Relaxed structures from a DFT study of the gas-phase reaction SiCl3(CH2CH2CH3) + Si(NH2)3 → SiCl2(CH2CH2CH3) + SiCl(NH2)3; second reactant: a molecular model of a K centre, surface modeled: silicon nitride

They can include metastable forms and fragments. Learned potentials proposed many of the starting structures.

The products' complex (3 C, 3 Cl, 13 H, 3 N and 2 Si atoms, doublet), relaxed in ωB97X-D3(BJ):
24
pbc="F F F"
C 0.972 1.764 2.594
H 0.818 2.854 2.546
H 1.823 1.515 1.94
H 1.252 1.508 3.628
C -0.285 1.014 2.155
H -1.118 1.248 2.841
H -0.111 -0.072 2.238
C -0.7 1.35 0.718
H -0.899 2.432 0.611
H 0.107 1.099 0.013
Si -2.259 0.477 0.172
Cl -3.826 1.363 1.221
Cl 1.961 -1.188 0.234
Cl -2.597 0.958 -1.826
N 0.653 -0.221 -2.563
H 1.398 0.038 -3.189
H -0.065 0.481 -2.475
Si 0.812 -1.491 -1.462
N 1.632 -2.754 -2.249
H 2.21 -3.411 -1.752
H 1.368 -3.069 -3.169
N -0.774 -1.698 -0.799
H -1.515 -1.92 -1.452
H -0.856 -2.277 0.025

The reactants' complex (3 C, 3 Cl, 13 H, 3 N and 2 Si atoms, doublet), relaxed in ωB97X-D3(BJ):
24
pbc="F F F"
C 2.021 -1.21 -1.159
H 2.721 -2.041 -0.976
H 1.024 -1.642 -1.345
H 2.343 -0.69 -2.076
C 1.971 -0.253 0.031
H 1.642 -0.807 0.926
H 2.984 0.123 0.255
C 1.025 0.93 -0.212
H 0.015 0.579 -0.478
H 1.38 1.549 -1.056
Si 0.854 2.054 1.233
Cl 2.668 2.852 1.728
Cl 0.176 1.081 2.899
Cl -0.397 3.615 0.845
N -2.139 -0.897 -1.66
H -1.415 -1.54 -1.948
H -2.872 -0.848 -2.352
Si -2.536 -0.845 0.025
N -2.485 0.815 0.501
H -2.554 1.525 -0.213
H -2.907 1.123 1.365
N -1.286 -1.663 0.897
H -1.381 -2.645 1.109
H -0.853 -1.166 1.664
